Relaxed structures from a DFT study of a vacancy of O at the 180° domain wall on (100) in polar orthorhombic (Pca21) Hf0.5Zr0.5O2

They can include metastable forms and reference structures, such as a clean host or a free molecule. Learned potentials proposed many of the starting structures, and made any amorphous part.

The defect with the wall at one place (Hf32O127Zr32, charge +1, net moment 1 μB), relaxed in r2SCAN+rVV10:
191
Lattice="5.0629 5.039 0 -5.0629 5.039 0 -0.0854 -0.0874 41.9046" pbc="T T T"
Hf -4.96 4.947 0.166
Hf 0.102 4.947 0.166
O -2.839 5.792 0.576
O 2.225 5.792 0.576
O -1.237 3.441 1.246
O -1.236 8.48 1.245
O 1.279 3.603 1.356
O 1.279 8.642 1.356
O -0.486 0.813 1.914
O -0.486 5.852 1.913
Zr -2.43 4.915 2.446
Zr 2.633 4.915 2.446
Hf 0.058 2.579 2.778
Hf 0.058 7.618 2.777
O -3.116 6.664 3.221
O 1.947 6.664 3.221
O -1.183 3.952 3.849
O 3.88 3.951 3.849
O -3.735 3.939 3.988
O 1.327 3.939 3.988
O -0.61 1.575 4.508
O -0.61 6.614 4.508
Zr -2.469 2.566 5.056
Zr -2.469 7.605 5.056
Hf 0.061 4.906 5.395
Hf 0.061 9.945 5.395
O -3.161 5.882 5.875
O 1.902 5.882 5.875
O -1.201 3.537 6.454
O -1.201 8.576 6.454
O 1.315 3.539 6.618
O 1.315 8.577 6.618
O -0.627 0.868 7.135
O -0.627 5.907 7.135
Zr -2.479 4.914 7.679
Zr 2.584 4.914 7.679
Hf 0.047 2.571 8.014
Hf 0.047 7.61 8.014
O -3.177 6.633 8.509
O 1.886 6.633 8.509
O -1.214 3.935 9.077
O 3.849 3.935 9.077
O -3.761 3.941 9.241
O 1.302 3.941 9.241
O -0.637 1.569 9.768
O -0.637 6.608 9.768
Zr -2.495 2.559 10.299
Zr 2.568 2.559 10.299
Hf 0.037 4.902 10.636
Hf 0.037 9.941 10.636
O -3.183 5.873 11.135
O 1.88 5.873 11.135
O -1.226 3.538 11.703
O -1.226 8.577 11.703
O 1.288 3.525 11.855
O 1.288 8.564 11.855
O -0.634 0.852 12.414
O -0.634 5.891 12.414
Zr -2.506 4.907 12.918
Zr 2.558 4.907 12.917
Hf 0.03 2.572 13.255
Hf 0.029 7.611 13.255
O -3.164 6.659 13.738
O 1.899 6.659 13.738
O -1.247 3.912 14.335
O 3.815 3.912 14.336
O -3.796 3.964 14.448
O 1.267 3.964 14.448
O -0.554 1.612 15.092
O -0.554 6.651 15.093
Zr -2.528 2.55 15.527
Zr 2.534 2.55 15.527
Hf 0.041 4.88 15.856
Hf 0.041 9.92 15.857
O -2.908 5.733 16.255
O 2.155 5.733 16.254
O 1.169 3.323 17.016
O -1.349 3.653 17.011
O 1.169 8.362 17.017
O -1.349 8.691 17.012
O 0.149 0.717 17.742
O 0.151 5.757 17.742
Zr -2.75 4.893 18.138
Zr 2.313 4.894 18.138
Hf -0.189 2.56 18.464
Hf -0.188 7.597 18.464
O -2.159 6.689 18.897
O 2.903 6.691 18.898
O -3.984 3.967 19.577
O 1.077 3.968 19.573
O -1.44 3.926 19.698
O 3.622 3.922 19.698
O 0.442 1.604 20.258
O 0.441 6.647 20.261
Zr 2.33 2.567 20.737
Zr 2.332 7.605 20.739
Hf -0.19 4.905 21.078
Hf 4.874 4.896 21.074
O -2.051 5.875 21.584
O 3.014 5.869 21.578
O 1.068 3.54 22.161
O 1.069 8.573 22.179
O -1.451 3.535 22.32
O -1.444 8.569 22.336
O 0.486 0.853 22.857
O 0.475 5.902 22.879
Zr -2.725 4.918 23.352
Zr 2.344 4.917 23.359
Hf -0.185 2.561 23.68
Hf -0.186 7.62 23.715
O 3.034 6.63 24.228
O -2.015 6.627 24.254
O -3.991 3.94 24.806
O 1.067 3.925 24.756
O -1.455 3.933 24.923
O 3.612 3.948 24.963
O 0.496 1.596 25.484
O 0.509 6.609 25.545
Zr 2.342 2.586 26.005
Zr 2.354 7.583 26.011
Hf -0.228 4.873 26.235
Hf 4.901 4.91 26.332
O -1.951 5.921 26.865
O 3.057 5.89 26.87
O 1.084 3.726 27.402
O 1.088 8.56 27.446
O -1.419 3.552 27.548
O -1.422 8.586 27.575
O 0.575 0.916 28.056
Zr -2.658 4.943 28.636
Zr 2.448 4.915 28.669
Hf -0.138 2.6 28.957
Hf -0.147 7.704 29.009
O 3.109 6.659 29.447
O -1.937 6.648 29.465
O -3.94 3.98 30.044
O 1.134 3.955 30.001
O 3.693 3.95 30.183
O -1.387 3.954 30.178
O 0.603 6.564 30.57
O 0.556 1.595 30.689
Zr -2.646 2.583 31.263
Zr 2.392 2.565 31.279
Hf -0.121 4.919 31.592
Hf 4.951 4.945 31.624
O -1.95 5.899 32.07
O 3.107 5.899 32.066
O 1.128 3.558 32.635
O 1.131 8.584 32.634
O -1.379 3.555 32.799
O -1.386 8.598 32.802
O 0.577 0.896 33.317
O 0.568 5.948 33.278
Zr -2.646 4.92 33.898
Zr 2.407 4.929 33.891
Hf -0.127 2.586 34.231
Hf -0.128 7.624 34.224
O -1.961 6.646 34.692
O 3.101 6.651 34.69
O -3.933 3.954 35.259
O 1.129 3.956 35.256
O -1.384 3.953 35.424
O 3.677 3.954 35.422
O 0.555 6.615 35.939
O 0.551 1.583 35.951
Zr -2.66 2.578 36.514
Zr 2.404 2.58 36.513
Hf -0.127 4.922 36.854
Hf 4.935 4.921 36.851
O -1.977 5.887 37.316
O 3.084 5.885 37.315
O 1.13 3.556 37.889
O 1.129 8.593 37.888
O -1.391 3.537 38.025
O -1.391 8.575 38.025
O 0.506 0.855 38.609
O 0.507 5.896 38.607
Zr -2.641 4.915 39.13
Zr 2.423 4.914 39.13
Hf -0.163 2.583 39.464
Hf -0.163 7.623 39.464
O -2.12 6.72 39.904
O 2.943 6.721 39.904
O -3.861 3.863 40.524
O 1.202 3.863 40.524
O -1.317 4.077 40.625
O 3.746 4.077 40.625
O 0.17 1.668 41.262
O 0.171 6.706 41.261
Zr -2.653 2.53 41.744
Zr 2.409 2.53 41.744

The defect with the wall at one place (Hf32O127Zr32, charge +1, net moment 1 μB), relaxed in r2SCAN+rVV10:
191
Lattice="5.0629 5.039 0 -5.0629 5.039 0 -0.0854 -0.0874 41.9046" pbc="T T T"
Hf -4.935 4.93 0.145
Hf 0.128 4.929 0.145
O -2.796 5.779 0.59
O 2.266 5.779 0.591
O -1.209 3.419 1.256
O -1.209 8.458 1.258
O 1.308 3.588 1.366
O 1.308 8.627 1.367
O -0.445 0.79 1.93
O -0.445 5.829 1.931
Zr -2.391 4.899 2.423
Zr 2.671 4.898 2.423
Hf 0.095 2.563 2.757
Hf 0.094 7.601 2.757
O -3.075 6.647 3.241
O 1.988 6.646 3.24
O -1.141 3.934 3.855
O 3.921 3.932 3.859
O -3.692 3.926 3.999
O 1.369 3.93 3.999
O -0.564 1.559 4.527
O -0.564 6.603 4.531
Zr -2.422 2.551 5.032
Zr -2.424 7.589 5.034
Hf 0.108 4.891 5.378
Hf 0.107 9.922 5.374
O -3.116 5.868 5.896
O 1.95 5.873 5.902
O -1.15 3.529 6.452
O -1.151 8.562 6.47
O 1.369 3.522 6.621
O 1.362 8.555 6.637
O -0.579 0.846 7.151
O -0.568 5.894 7.173
Zr -2.429 4.905 7.659
Zr 2.64 4.907 7.653
Hf 0.102 2.547 7.979
Hf 0.103 7.606 8.015
O -3.123 6.614 8.535
O 1.927 6.612 8.56
O -1.149 3.911 9.053
O 3.909 3.927 9.103
O 1.372 3.92 9.223
O -3.695 3.935 9.264
O -0.584 1.582 9.782
O -0.596 6.595 9.843
Zr -2.425 2.575 10.306
Zr -2.438 7.571 10.312
Hf 0.145 4.862 10.534
Hf 0.079 9.938 10.632
O -3.144 5.88 11.173
O 1.864 5.912 11.167
O -1.168 3.717 11.702
O -1.171 8.552 11.744
O 1.335 3.542 11.849
O 1.338 8.576 11.877
O -0.661 0.909 12.355
Zr 2.573 4.934 12.937
Zr -2.533 4.907 12.97
Hf 0.052 2.591 13.258
Hf 0.062 7.695 13.309
O -3.196 6.65 13.748
O 1.85 6.639 13.767
O -1.219 3.947 14.301
O 3.854 3.971 14.343
O -3.779 3.941 14.486
O 1.302 3.946 14.481
O -0.69 6.556 14.87
O -0.644 1.586 14.988
Zr -2.478 2.557 15.581
Zr 2.56 2.576 15.565
Hf 0.035 4.912 15.892
Hf 0.027 9.977 15.923
O -3.196 5.895 16.368
O 1.862 5.894 16.372
O -1.214 3.553 16.935
O -1.217 8.579 16.933
O 1.293 3.552 17.103
O 1.3 8.595 17.106
O -0.668 0.893 17.614
O -0.659 5.943 17.575
Zr -2.493 4.925 18.193
Zr 2.56 4.916 18.201
Hf 0.038 2.58 18.531
Hf 0.039 7.618 18.524
O -3.194 6.642 18.994
O 1.868 6.638 18.995
O 3.845 3.949 19.559
O -1.216 3.952 19.556
O -3.764 3.944 19.732
O 1.297 3.943 19.734
O -0.649 1.574 20.241
O -0.653 6.606 20.23
Zr -2.494 2.574 20.819
Zr 2.57 2.572 20.82
Hf -5.022 4.919 21.15
Hf 0.039 4.92 21.152
O -3.186 5.89 21.62
O 1.876 5.892 21.621
O -1.216 3.549 22.186
O -1.215 8.586 22.185
O 1.299 3.549 22.356
O 1.299 8.588 22.356
O -0.64 0.881 22.875
O -0.642 5.923 22.872
Zr -2.492 4.92 23.44
Zr 2.572 4.921 23.44
Hf 0.045 2.578 23.774
Hf 0.045 7.618 23.774
O -3.174 6.649 24.244
O 1.889 6.649 24.244
O -1.213 3.946 24.814
O 3.849 3.946 24.814
O -3.762 3.951 24.972
O 1.301 3.951 24.972
O -0.619 1.586 25.522
O -0.62 6.625 25.521
Zr -2.487 2.576 26.059
Zr 2.576 2.576 26.059
Hf -5.011 4.914 26.395
Hf 0.052 4.914 26.395
O -3.138 5.859 26.848
O 1.925 5.859 26.848
O -1.22 3.566 27.445
O -1.221 8.605 27.445
O 1.294 3.52 27.565
O 1.294 8.559 27.565
O -0.523 0.83 28.203
O -0.524 5.869 28.203
Zr -2.496 4.926 28.669
Zr 2.567 4.926 28.669
Hf 0.08 2.596 28.997
Hf 0.08 7.635 28.997
O -2.875 6.783 29.365
O 2.188 6.783 29.365
O -1.31 3.821 30.12
O 3.753 3.821 30.12
O -3.856 4.149 30.135
O 1.207 4.149 30.134
O 0.186 1.714 30.855
O 0.186 6.753 30.855
Zr -2.701 2.575 31.278
Zr 2.362 2.575 31.278
Hf -0.145 4.911 31.604
Hf 4.918 4.911 31.604
O -2.115 5.814 32.002
O 2.947 5.814 32.002
O 1.126 3.498 32.693
O 1.126 8.537 32.693
O -1.392 3.546 32.806
O -1.392 8.584 32.806
O 0.49 0.821 33.369
O 0.49 5.86 33.369
Zr -2.679 4.898 33.877
Zr 2.384 4.898 33.878
Hf -0.139 2.564 34.214
Hf -0.139 7.603 34.214
O -2.002 6.639 34.68
O 3.061 6.639 34.68
O -3.938 3.931 35.289
O 1.125 3.93 35.289
O -1.391 3.933 35.431
O 3.671 3.933 35.432
O 0.532 1.57 35.976
O 0.532 6.609 35.976
Zr -2.663 2.553 36.492
Zr 2.4 2.553 36.492
Hf -0.123 4.891 36.835
Hf -0.123 9.929 36.835
O -1.979 5.859 37.323
O 3.084 5.859 37.324
O 1.139 3.531 37.908
O 1.139 8.57 37.908
O -1.383 3.507 38.033
O -1.383 8.546 38.033
O 0.515 0.825 38.627
O 0.515 5.864 38.627
Zr -2.627 4.893 39.106
Zr 2.436 4.893 39.106
Hf -0.141 2.562 39.445
Hf -0.142 7.601 39.445
O -2.096 6.694 39.917
O 2.968 6.694 39.917
O -3.842 3.847 40.537
O 1.221 3.847 40.537
O -1.3 4.052 40.636
O 3.763 4.052 40.637
O 0.206 1.652 41.274
O 0.205 6.691 41.274
Zr -2.626 2.517 41.721
Zr 2.437 2.517 41.72

The defect with the wall at one place (Hf32O127Zr32, charge +1, net moment 1 μB), relaxed in r2SCAN+rVV10:
191
Lattice="5.0629 5.039 0 -5.0629 5.039 0 -0.0854 -0.0874 41.9046" pbc="T T T"
Hf -4.967 4.944 0.162
Hf 0.096 4.944 0.162
O -2.84 5.79 0.584
O 2.224 5.79 0.584
O -1.244 3.436 1.252
O -1.244 8.474 1.252
O 1.272 3.601 1.363
O 1.272 8.64 1.363
O -0.489 0.807 1.921
O -0.489 5.846 1.921
Zr -2.434 4.912 2.441
Zr 2.629 4.912 2.441
Hf 0.052 2.576 2.773
Hf 0.052 7.615 2.773
O -3.121 6.66 3.23
O 1.942 6.66 3.229
O -1.189 3.947 3.855
O 3.874 3.947 3.855
O -3.741 3.937 3.994
O 1.322 3.937 3.995
O -0.615 1.572 4.517
O -0.615 6.611 4.517
Zr -2.474 2.561 5.051
Zr -2.474 7.6 5.051
Hf 0.056 4.902 5.391
Hf 0.055 9.941 5.391
O -3.167 5.879 5.885
O 1.896 5.879 5.885
O -1.206 3.535 6.46
O -1.206 8.574 6.46
O 1.31 3.533 6.624
O 1.31 8.572 6.624
O -0.633 0.863 7.145
O -0.633 5.902 7.145
Zr -2.485 4.911 7.673
Zr 2.578 4.911 7.674
Hf 0.041 2.569 8.01
Hf 0.041 7.608 8.011
O -3.184 6.629 8.519
O 1.879 6.63 8.519
O -1.22 3.93 9.083
O 3.843 3.931 9.084
O -3.767 3.94 9.247
O 1.296 3.94 9.247
O -0.643 1.567 9.777
O -0.643 6.606 9.777
Zr -2.501 2.555 10.294
Zr 2.562 2.555 10.294
Hf 0.03 4.896 10.631
Hf 0.031 9.936 10.633
O -3.188 5.869 11.144
O 1.873 5.87 11.144
O -1.232 3.536 11.71
O -1.232 8.575 11.711
O 1.282 3.519 11.86
O 1.283 8.559 11.862
O -0.64 0.848 12.425
O -0.64 5.886 12.423
Zr -2.511 4.904 12.913
Zr 2.55 4.905 12.912
Hf 0.022 2.571 13.252
Hf 0.024 7.607 13.251
O -3.171 6.655 13.747
O 1.894 6.657 13.747
O -1.253 3.908 14.344
O 3.809 3.908 14.344
O 1.26 3.966 14.45
O -3.801 3.962 14.455
O -0.561 1.608 15.106
O -0.56 6.649 15.102
Zr -2.534 2.547 15.525
Zr 2.528 2.547 15.52
Hf 0.036 4.88 15.858
Hf 0.031 9.91 15.851
O -2.918 5.733 16.264
O 2.152 5.726 16.261
O 1.162 3.315 17.009
O -1.356 3.657 17.014
O 1.164 8.357 17.03
O -1.35 8.677 17.026
O 0.145 0.699 17.754
O 0.151 5.76 17.764
Zr -2.769 4.897 18.133
Zr 2.313 4.89 18.135
Hf -0.195 2.545 18.444
Hf -0.193 7.601 18.48
O -2.155 6.68 18.931
O 2.894 6.68 18.908
O 1.069 3.951 19.546
O -3.989 3.965 19.599
O -1.455 3.909 19.671
O 3.615 3.923 19.712
O 0.432 1.631 20.268
O 0.449 6.638 20.327
Zr 2.319 2.591 20.759
Zr 2.333 7.585 20.765
Hf -0.243 4.867 20.989
Hf 4.886 4.907 21.087
O -2.003 5.9 21.581
O 3.018 5.874 21.597
O 1.068 3.719 22.168
O 1.076 8.553 22.21
O -1.433 3.55 22.299
O -1.434 8.584 22.324
O 0.545 0.905 22.818
Zr -2.675 4.94 23.384
Zr 2.434 4.912 23.418
Hf -0.15 2.6 23.71
Hf -0.159 7.705 23.762
O -1.955 6.65 24.205
O 3.089 6.66 24.189
O -3.949 3.982 24.799
O 1.123 3.958 24.756
O 3.681 3.949 24.934
O -1.398 3.953 24.929
O 0.588 6.565 25.322
O 0.542 1.598 25.442
Zr -2.658 2.582 26.014
Zr 2.381 2.564 26.03
Hf -0.131 4.918 26.342
Hf 4.941 4.944 26.375
O -1.96 5.9 26.818
O 3.099 5.9 26.815
O 1.119 3.557 27.386
O 1.121 8.583 27.385
O -1.389 3.558 27.552
O -1.395 8.6 27.555
O 0.562 5.947 28.025
O 0.571 0.896 28.065
Zr 2.397 4.93 28.642
Zr -2.656 4.92 28.65
Hf -0.133 2.585 28.981
Hf -0.134 7.623 28.974
O -1.963 6.642 29.444
O 3.099 6.646 29.442
O -3.94 3.954 30.009
O 1.121 3.956 30.006
O -1.392 3.947 30.184
O 3.67 3.948 30.182
O 0.555 1.578 30.689
O 0.559 6.61 30.678
Zr -2.665 2.575 31.269
Zr 2.4 2.577 31.268
Hf -0.133 4.924 31.602
Hf 4.929 4.923 31.6
O -1.967 5.896 32.072
O 3.094 5.895 32.071
O 1.122 3.551 32.635
O 1.121 8.589 32.635
O -1.393 3.553 32.808
O -1.393 8.592 32.808
O 0.551 0.885 33.319
O 0.553 5.927 33.317
Zr -2.665 4.923 33.89
Zr 2.399 4.923 33.891
Hf -0.137 2.579 34.224
Hf -0.137 7.619 34.224
O -1.974 6.646 34.698
O 3.089 6.646 34.698
O -3.942 3.947 35.264
O 1.121 3.947 35.263
O -1.394 3.951 35.429
O 3.669 3.951 35.43
O 0.542 1.578 35.957
O 0.542 6.616 35.956
Zr -2.668 2.575 36.509
Zr 2.395 2.575 36.509
Hf -0.136 4.916 36.848
Hf 4.928 4.916 36.848
O -1.985 5.882 37.323
O 3.078 5.882 37.324
O 1.122 3.552 37.895
O 1.122 8.591 37.895
O -1.399 3.531 38.031
O -1.399 8.57 38.031
O 0.5 0.85 38.617
O 0.5 5.889 38.617
Zr -2.647 4.911 39.125
Zr 2.416 4.911 39.124
Hf -0.168 2.58 39.46
Hf -0.168 7.619 39.46
O -2.123 6.715 39.912
O 2.94 6.715 39.912
O -3.868 3.861 40.53
O 1.194 3.861 40.53
O -1.325 4.072 40.632
O 3.738 4.072 40.632
O 0.172 1.666 41.268
O 0.172 6.705 41.268
Zr -2.66 2.528 41.739
Zr 2.402 2.528 41.739

The defect with the wall at one place (Hf32O127Zr32, charge +1, net moment 1 μB), relaxed in r2SCAN+rVV10:
191
Lattice="5.0629 5.039 0 -5.0629 5.039 0 -0.0854 -0.0874 41.9046" pbc="T T T"
Hf -4.964 4.944 0.162
Hf 0.098 4.944 0.162
O -2.837 5.791 0.583
O 2.225 5.79 0.583
O -1.24 3.437 1.252
O -1.24 8.476 1.252
O 1.276 3.601 1.363
O 1.276 8.64 1.363
O -0.486 0.808 1.922
O -0.486 5.847 1.922
Zr -2.43 4.913 2.441
Zr 2.633 4.913 2.441
Hf 0.057 2.577 2.773
Hf 0.057 7.616 2.773
O -3.116 6.661 3.23
O 1.947 6.661 3.23
O -1.183 3.949 3.854
O 3.88 3.949 3.854
O -3.735 3.938 3.995
O 1.328 3.938 3.995
O -0.609 1.574 4.517
O -0.609 6.614 4.517
Zr -2.468 2.564 5.051
Zr -2.468 7.603 5.051
Hf 0.062 4.904 5.391
Hf 0.062 9.943 5.391
O -3.161 5.882 5.886
O 1.902 5.882 5.886
O -1.199 3.537 6.459
O -1.199 8.576 6.46
O 1.318 3.537 6.625
O 1.318 8.576 6.625
O -0.626 0.866 7.143
O -0.626 5.905 7.143
Zr -2.477 4.915 7.674
Zr 2.586 4.915 7.675
Hf 0.049 2.571 8.01
Hf 0.049 7.61 8.01
O -3.178 6.63 8.521
O 1.885 6.63 8.521
O -1.21 3.934 9.082
O 3.853 3.934 9.082
O -3.757 3.94 9.252
O 1.306 3.94 9.251
O -0.64 1.568 9.772
O -0.64 6.607 9.772
Zr -2.49 2.559 10.296
Zr -2.49 7.597 10.296
Hf 0.037 4.902 10.631
Hf 0.038 9.941 10.632
O -3.188 5.88 11.151
O 1.873 5.881 11.15
O -1.222 3.541 11.708
O -1.222 8.579 11.709
O 1.293 3.528 11.873
O 1.294 8.568 11.875
O -0.646 0.863 12.406
O -0.646 5.902 12.406
Zr -2.502 4.913 12.917
Zr 2.56 4.913 12.915
Hf 0.028 2.571 13.255
Hf 0.03 7.609 13.255
O -3.192 6.637 13.774
O 1.873 6.637 13.774
O -1.233 3.929 14.337
O 3.829 3.929 14.338
O -3.78 3.946 14.491
O 1.28 3.952 14.485
O -0.642 1.577 15.056
O -0.639 6.617 15.056
Zr -2.511 2.561 15.538
Zr 2.551 2.563 15.535
Hf 0.023 4.896 15.877
Hf 0.02 9.927 15.874
O -3.173 5.85 16.376
O 1.892 5.848 16.379
O -1.254 3.563 16.967
O -1.248 8.587 16.976
O 1.264 3.497 17.066
O 1.258 8.54 17.089
O -0.557 0.802 17.734
O -0.562 5.858 17.758
Zr -2.547 4.932 18.147
Zr 2.535 4.913 18.142
Hf 0.035 2.578 18.461
Hf 0.052 7.624 18.502
O -2.934 6.776 18.903
O 2.152 6.771 18.892
O -1.362 3.813 19.621
O 1.158 4.142 19.611
O 3.709 3.789 19.658
O -3.9 4.151 19.664
O 0.124 1.745 20.384
O 0.215 6.737 20.452
Zr 2.279 2.602 20.781
Zr 2.306 7.593 20.79
Hf -0.236 4.87 21.004
Hf 4.88 4.919 21.095
O -2.129 5.847 21.502
O 2.896 5.817 21.547
O 1.061 3.674 22.198
O 1.082 8.528 22.238
O -1.434 3.571 22.303
O -1.434 8.595 22.318
O 0.492 0.867 22.845
Zr -2.695 4.932 23.38
Zr 2.42 4.9 23.421
Hf -0.166 2.596 23.715
Hf -0.171 7.701 23.76
O -1.984 6.656 24.177
O 3.056 6.663 24.167
O -3.961 3.98 24.808
O 1.111 3.959 24.765
O -1.411 3.944 24.931
O 3.671 3.942 24.934
O 0.565 6.564 25.326
O 0.522 1.599 25.447
Zr -2.673 2.578 26.013
Zr 2.368 2.56 26.028
Hf -0.143 4.91 26.344
Hf 4.93 4.938 26.376
O -1.976 5.893 26.81
O 3.083 5.893 26.808
O 1.11 3.548 27.389
O 1.112 8.576 27.389
O -1.4 3.552 27.553
O -1.405 8.595 27.554
O 0.549 5.939 28.027
O 0.558 0.888 28.067
Zr 2.388 4.925 28.642
Zr -2.666 4.916 28.65
Hf -0.142 2.58 28.981
Hf -0.143 7.618 28.975
O -1.973 6.638 29.442
O 3.089 6.642 29.441
O -3.948 3.95 30.01
O 1.113 3.953 30.007
O -1.4 3.942 30.184
O 3.662 3.944 30.182
O 0.547 1.575 30.69
O 0.551 6.606 30.678
Zr -2.672 2.571 31.27
Zr 2.392 2.573 31.268
Hf -0.139 4.92 31.603
Hf 4.922 4.919 31.6
O -1.974 5.893 32.071
O 3.087 5.891 32.071
O 1.116 3.548 32.636
O 1.116 8.586 32.635
O -1.399 3.549 32.809
O -1.399 8.588 32.809
O 0.546 0.882 33.32
O 0.547 5.923 33.317
Zr -2.67 4.92 33.891
Zr 2.394 4.92 33.891
Hf -0.141 2.576 34.225
Hf -0.141 7.616 34.225
O -1.979 6.643 34.698
O 3.084 6.643 34.698
O -3.946 3.944 35.264
O 1.117 3.944 35.264
O -1.398 3.948 35.43
O 3.665 3.948 35.43
O 0.538 1.576 35.957
O 0.539 6.614 35.957
Zr -2.671 2.573 36.51
Zr 2.392 2.573 36.51
Hf -0.138 4.913 36.849
Hf 4.925 4.913 36.849
O -1.988 5.88 37.323
O 3.075 5.88 37.323
O 1.121 3.55 37.896
O 1.121 8.589 37.896
O -1.4 3.529 38.031
O -1.4 8.568 38.031
O 0.498 0.848 38.618
O 0.498 5.887 38.617
Zr -2.648 4.91 39.125
Zr 2.415 4.91 39.125
Hf -0.168 2.579 39.461
Hf -0.168 7.618 39.461
O -2.124 6.715 39.911
O 2.939 6.714 39.911
O -3.867 3.86 40.531
O 1.195 3.86 40.531
O -1.323 4.071 40.632
O 3.739 4.071 40.632
O 0.169 1.665 41.269
O 0.168 6.705 41.269
Zr -2.656 2.529 41.739
Zr 2.407 2.529 41.739

The defect with the wall at one place (Hf32O127Zr32, charge +1, net moment 1 μB), relaxed in r2SCAN+rVV10:
191
Lattice="5.0629 5.039 0 -5.0629 5.039 0 -0.0854 -0.0874 41.9046" pbc="T T T"
Hf -4.958 4.943 0.162
Hf 0.105 4.943 0.162
O -2.831 5.789 0.584
O 2.232 5.789 0.584
O -1.233 3.435 1.252
O -1.233 8.474 1.252
O 1.282 3.599 1.363
O 1.282 8.638 1.363
O -0.479 0.806 1.921
O -0.479 5.845 1.921
Zr -2.423 4.911 2.441
Zr 2.64 4.911 2.441
Hf 0.064 2.575 2.774
Hf 0.064 7.614 2.774
O -3.11 6.658 3.23
O 1.953 6.658 3.23
O -1.176 3.946 3.854
O 3.887 3.946 3.854
O -3.728 3.935 3.995
O 1.335 3.935 3.995
O -0.603 1.571 4.516
O -0.603 6.61 4.516
Zr -2.46 2.56 5.052
Zr -2.461 7.599 5.052
Hf 0.069 4.901 5.392
Hf 0.069 9.94 5.392
O -3.154 5.879 5.887
O 1.909 5.879 5.887
O -1.191 3.533 6.459
O -1.191 8.572 6.459
O 1.325 3.533 6.627
O 1.325 8.572 6.627
O -0.62 0.863 7.143
O -0.62 5.902 7.143
Zr -2.469 4.91 7.676
Zr 2.594 4.91 7.676
Hf 0.056 2.566 8.011
Hf 0.056 7.605 8.011
O -3.172 6.624 8.523
O 1.89 6.624 8.523
O -1.202 3.928 9.082
O 3.861 3.928 9.082
O -3.748 3.934 9.255
O 1.314 3.934 9.255
O -0.635 1.561 9.77
O -0.635 6.6 9.77
Zr -2.482 2.552 10.298
Zr -2.482 7.591 10.298
Hf 0.045 4.897 10.633
Hf 0.045 9.936 10.633
O -3.185 5.877 11.154
O 1.877 5.878 11.155
O -1.213 3.535 11.707
O -1.213 8.574 11.707
O 1.302 3.526 11.882
O 1.302 8.565 11.882
O -0.647 0.861 12.4
O -0.647 5.899 12.4
Zr -2.493 4.907 12.92
Zr 2.569 4.907 12.919
Hf 0.034 2.563 13.256
Hf 0.034 7.601 13.256
O -3.196 6.621 13.782
O 1.867 6.62 13.783
O -1.225 3.921 14.335
O 3.837 3.92 14.334
O -3.773 3.934 14.506
O 1.29 3.936 14.507
O -0.654 1.557 15.034
O -0.653 6.597 15.035
Zr -2.506 2.548 15.541
Zr 2.557 2.549 15.54
Hf 0.025 4.891 15.881
Hf 0.024 9.928 15.878
O -3.199 5.866 16.407
O 1.862 5.87 16.414
O -1.236 3.533 16.962
O -1.236 8.571 16.96
O 1.275 3.511 17.122
O 1.279 8.549 17.124
O -0.651 0.846 17.682
O -0.653 5.887 17.688
Zr -2.517 4.905 18.16
Zr 2.552 4.896 18.162
Hf 0.015 2.561 18.499
Hf 0.022 7.604 18.507
O -3.208 6.638 19.023
O 1.87 6.622 19.047
O -1.246 3.903 19.586
O 3.818 3.902 19.587
O -3.784 3.943 19.707
O 1.27 3.95 19.712
O -0.647 1.591 20.384
O -0.583 6.647 20.388
Zr 2.542 2.55 20.793
Zr -2.555 2.554 20.797
Hf -4.983 4.899 21.101
Hf 0.028 4.855 21.069
O -2.951 5.74 21.498
O 1.891 5.812 21.655
O 3.717 3.723 22.231
O 1.167 3.369 22.278
O -1.336 3.723 22.265
O 1.167 8.369 22.289
O 0.157 0.717 22.999
Zr -2.735 4.932 23.408
Zr 2.408 4.887 23.436
Hf -0.164 2.57 23.729
Hf -0.176 7.708 23.76
O -2.063 6.717 24.095
O 2.961 6.712 24.116
O -3.951 3.994 24.838
O 1.124 3.995 24.793
O -1.4 3.934 24.929
O 3.683 3.926 24.944
O 0.52 6.58 25.316
O 0.515 1.624 25.471
Zr -2.678 2.585 26.006
Zr 2.369 2.577 26.031
Hf -0.143 4.91 26.344
Hf 4.931 4.94 26.378
O -1.988 5.893 26.783
O 3.071 5.89 26.786
O 1.113 3.549 27.399
O 1.111 8.574 27.393
O -1.399 3.559 27.55
O -1.403 8.605 27.559
O 0.545 5.943 28.023
O 0.552 0.887 28.073
Zr -2.666 4.919 28.646
Zr 2.387 4.93 28.642
Hf -0.139 2.586 28.981
Hf -0.139 7.624 28.975
O -1.974 6.642 29.434
O 3.088 6.648 29.434
O -3.943 3.956 30.011
O 1.117 3.959 30.009
O -1.397 3.947 30.182
O 3.665 3.947 30.182
O 0.548 1.581 30.691
O 0.553 6.611 30.677
Zr -2.668 2.575 31.269
Zr 2.395 2.577 31.267
Hf -0.135 4.923 31.601
Hf 4.926 4.922 31.599
O -1.971 5.896 32.068
O 3.091 5.894 32.068
O 1.121 3.55 32.635
O 1.12 8.588 32.634
O -1.394 3.553 32.807
O -1.394 8.591 32.808
O 0.55 0.884 33.319
O 0.551 5.926 33.316
Zr -2.665 4.923 33.89
Zr 2.399 4.922 33.891
Hf -0.136 2.579 34.223
Hf -0.136 7.619 34.224
O -1.973 6.645 34.697
O 3.09 6.645 34.696
O -3.94 3.946 35.263
O 1.123 3.947 35.263
O -1.393 3.95 35.429
O 3.67 3.95 35.429
O 0.544 1.577 35.956
O 0.544 6.615 35.955
Zr -2.665 2.574 36.509
Zr 2.398 2.574 36.509
Hf -0.132 4.915 36.848
Hf 4.931 4.915 36.848
O -1.981 5.881 37.322
O 3.082 5.881 37.322
O 1.127 3.551 37.895
O 1.127 8.59 37.895
O -1.394 3.53 38.031
O -1.394 8.569 38.031
O 0.506 0.849 38.616
O 0.506 5.888 38.616
Zr -2.641 4.91 39.125
Zr 2.421 4.91 39.125
Hf -0.162 2.579 39.46
Hf -0.162 7.618 39.46
O -2.116 6.714 39.911
O 2.947 6.714 39.911
O -3.86 3.859 40.53
O 1.202 3.859 40.53
O -1.317 4.071 40.632
O 3.746 4.071 40.632
O 0.177 1.664 41.268
O 0.178 6.703 41.268
Zr -2.651 2.527 41.74
Zr 2.412 2.527 41.739
